Relaxed structures: Cd3Hg2S4Se

In Cd3Hg2S4Se, every Cd atom was replaced by Mg, Zn or Pb. Each began in the structure of Cd3Hg2S4Se, and the atoms and the lattice relaxed within its symmetry.

Cd3Hg2S4Se (I-4m2), relaxed in PBEsol (VASP):
{"group": "I-4m2", "cell": {"a": 4.18, "c": 29.478}, "sites": [["Cd", "2a", 0, 0, 0], ["Cd", "4e", 0, 0, 0.403], ["Hg", "4e", 0, 0, 0.1952], ["S", "4f", 0, 0.5, 0.0485], ["S", "4f", 0, 0.5, 0.6455], ["Se", "2c", 0, 0.5, 0.25]]}

Cd3Hg2S4Se (I-4m2), relaxed in r2SCAN (VASP):
{"group": "I-4m2", "cell": {"a": 4.215, "c": 29.726}, "sites": [["Cd", "2a", 0, 0, 0], ["Cd", "4e", 0, 0, 0.4029], ["Hg", "4e", 0, 0, 0.1953], ["S", "4f", 0, 0.5, 0.0485], ["S", "4f", 0, 0.5, 0.6455], ["Se", "2c", 0, 0.5, 0.25]]}

Cd3Hg2S4Se (I-4m2), relaxed in LDA (SIESTA):
{"group": "I-4m2", "cell": {"a": 4.128, "c": 28.751}, "sites": [["Cd", "2a", 0, 0, 0], ["Cd", "4e", 0, 0, 0.4031], ["Hg", "4e", 0, 0, 0.1945], ["S", "4f", 0, 0.5, 0.0485], ["S", "4f", 0, 0.5, 0.6454], ["Se", "2c", 0, 0.5, 0.25]]}

Mg3Hg2S4Se (I-4m2), relaxed in HSE06 (VASP):
{"group": "I-4m2", "cell": {"a": 4.129, "c": 28.822}, "sites": [["Hg", "4e", 0, 0, 0.1924], ["Mg", "2a", 0, 0, 0], ["Mg", "4e", 0, 0, 0.4066], ["S", "4f", 0, 0.5, 0.0467], ["S", "4f", 0, 0.5, 0.6396], ["Se", "2c", 0, 0.5, 0.25]]}

Mg3Hg2S4Se (I-4m2), relaxed in PBEsol (VASP):
{"group": "I-4m2", "cell": {"a": 4.126, "c": 28.55}, "sites": [["Hg", "4e", 0, 0, 0.1924], ["Mg", "2a", 0, 0, 0], ["Mg", "4e", 0, 0, 0.4062], ["S", "4f", 0, 0.5, 0.0469], ["S", "4f", 0, 0.5, 0.64], ["Se", "2c", 0, 0.5, 0.25]]}

Mg3Hg2S4Se (I-4m2), relaxed in r2SCAN (VASP):
{"group": "I-4m2", "cell": {"a": 4.128, "c": 28.84}, "sites": [["Hg", "4e", 0, 0, 0.1921], ["Mg", "2a", 0, 0, 0], ["Mg", "4e", 0, 0, 0.4069], ["S", "4f", 0, 0.5, 0.0466], ["S", "4f", 0, 0.5, 0.639], ["Se", "2c", 0, 0.5, 0.25]]}

Mg3Hg2S4Se (I-4m2), relaxed in LDA (SIESTA):
{"group": "I-4m2", "cell": {"a": 4.145, "c": 27.429}, "sites": [["Hg", "4e", 0, 0, 0.1919], ["Mg", "2a", 0, 0, 0], ["Mg", "4e", 0, 0, 0.4048], ["S", "4f", 0, 0.5, 0.0477], ["S", "4f", 0, 0.5, 0.6412], ["Se", "2c", 0, 0.5, 0.25]]}

Zn3Hg2S4Se (I-4m2), relaxed in HSE06 (VASP):
{"group": "I-4m2", "cell": {"a": 3.984, "c": 28.761}, "sites": [["Hg", "4e", 0, 0, 0.1899], ["S", "4f", 0, 0.5, 0.045], ["S", "4f", 0, 0.5, 0.6345], ["Se", "2c", 0, 0.5, 0.25], ["Zn", "2a", 0, 0, 0], ["Zn", "4e", 0, 0, 0.4101]]}

Zn3Hg2S4Se (I-4m2), relaxed in PBEsol (VASP):
{"group": "I-4m2", "cell": {"a": 3.94, "c": 28.549}, "sites": [["Hg", "4e", 0, 0, 0.1892], ["S", "4f", 0, 0.5, 0.0446], ["S", "4f", 0, 0.5, 0.6333], ["Se", "2c", 0, 0.5, 0.25], ["Zn", "2a", 0, 0, 0], ["Zn", "4e", 0, 0, 0.4108]]}

Zn3Hg2S4Se (I-4m2), relaxed in LDA (SIESTA):
{"group": "I-4m2", "cell": {"a": 3.883, "c": 28.05}, "sites": [["Hg", "4e", 0, 0, 0.1889], ["S", "4f", 0, 0.5, 0.0446], ["S", "4f", 0, 0.5, 0.6335], ["Se", "2c", 0, 0.5, 0.25], ["Zn", "2a", 0, 0, 0], ["Zn", "4e", 0, 0, 0.4108]]}

Pb3Hg2S4Se (I-4m2), unstable to distortion according to a learned potential, relaxed in HSE06 (VASP):
{"group": "I-4m2", "cell": {"a": 4.444, "c": 32.79}, "sites": [["Hg", "4e", 0, 0, 0.2043], ["Pb", "2a", 0, 0, 0], ["Pb", "4e", 0, 0, 0.3911], ["S", "4f", 0, 0.5, 0.0543], ["S", "4f", 0, 0.5, 0.6627], ["Se", "2c", 0, 0.5, 0.25]]}

Pb3Hg2S4Se (I-4m2), unstable to distortion according to a learned potential, relaxed in PBEsol (VASP):
{"group": "I-4m2", "cell": {"a": 4.4, "c": 32.587}, "sites": [["Hg", "4e", 0, 0, 0.204], ["Pb", "2a", 0, 0, 0], ["Pb", "4e", 0, 0, 0.3911], ["S", "4f", 0, 0.5, 0.0542], ["S", "4f", 0, 0.5, 0.6627], ["Se", "2c", 0, 0.5, 0.25]]}

Pb3Hg2S4Se (I-4m2), unstable to distortion according to a learned potential, relaxed in r2SCAN (VASP):
{"group": "I-4m2", "cell": {"a": 4.442, "c": 32.831}, "sites": [["Hg", "4e", 0, 0, 0.2042], ["Pb", "2a", 0, 0, 0], ["Pb", "4e", 0, 0, 0.3911], ["S", "4f", 0, 0.5, 0.0543], ["S", "4f", 0, 0.5, 0.6627], ["Se", "2c", 0, 0.5, 0.25]]}

Pb3Hg2S4Se (I-4m2), unstable to distortion according to a learned potential, relaxed in LDA (SIESTA):
{"group": "I-4m2", "cell": {"a": 4.357, "c": 32.162}, "sites": [["Hg", "4e", 0, 0, 0.2042], ["Pb", "2a", 0, 0, 0], ["Pb", "4e", 0, 0, 0.3897], ["S", "4f", 0, 0.5, 0.0551], ["S", "4f", 0, 0.5, 0.6649], ["Se", "2c", 0, 0.5, 0.25]]}

Pb3Hg2S4Se (I-4m2), held on the lattice of Cd3Hg2S4Se, relaxed in HSE06 (VASP):
{"group": "I-4m2", "cell": {"a": 4.211, "c": 29.799}, "sites": [["Hg", "4e", 0, 0, 0.2035], ["Pb", "2a", 0, 0, 0], ["Pb", "4e", 0, 0, 0.3909], ["S", "4f", 0, 0.5, 0.0544], ["S", "4f", 0, 0.5, 0.6631], ["Se", "2c", 0, 0.5, 0.25]]}

Pb3Hg2S4Se (I-4m2), held on the lattice of Cd3Hg2S4Se, relaxed in PBEsol (VASP):
{"group": "I-4m2", "cell": {"a": 4.18, "c": 29.478}, "sites": [["Hg", "4e", 0, 0, 0.2031], ["Pb", "2a", 0, 0, 0], ["Pb", "4e", 0, 0, 0.391], ["S", "4f", 0, 0.5, 0.0544], ["S", "4f", 0, 0.5, 0.663], ["Se", "2c", 0, 0.5, 0.25]]}

Pb3Hg2S4Se (I-4m2), held on the lattice of Cd3Hg2S4Se, relaxed in r2SCAN (VASP):
{"group": "I-4m2", "cell": {"a": 4.215, "c": 29.724}, "sites": [["Hg", "4e", 0, 0, 0.2034], ["Pb", "2a", 0, 0, 0], ["Pb", "4e", 0, 0, 0.3908], ["S", "4f", 0, 0.5, 0.0545], ["S", "4f", 0, 0.5, 0.6633], ["Se", "2c", 0, 0.5, 0.25]]}

Pb3Hg2S4Se (I-4m2), held on the lattice of Cd3Hg2S4Se, relaxed in LDA (SIESTA):
{"group": "I-4m2", "cell": {"a": 4.128, "c": 28.751}, "sites": [["Hg", "4e", 0, 0, 0.203], ["Pb", "2a", 0, 0, 0], ["Pb", "4e", 0, 0, 0.39], ["S", "4f", 0, 0.5, 0.055], ["S", "4f", 0, 0.5, 0.6646], ["Se", "2c", 0, 0.5, 0.25]]}
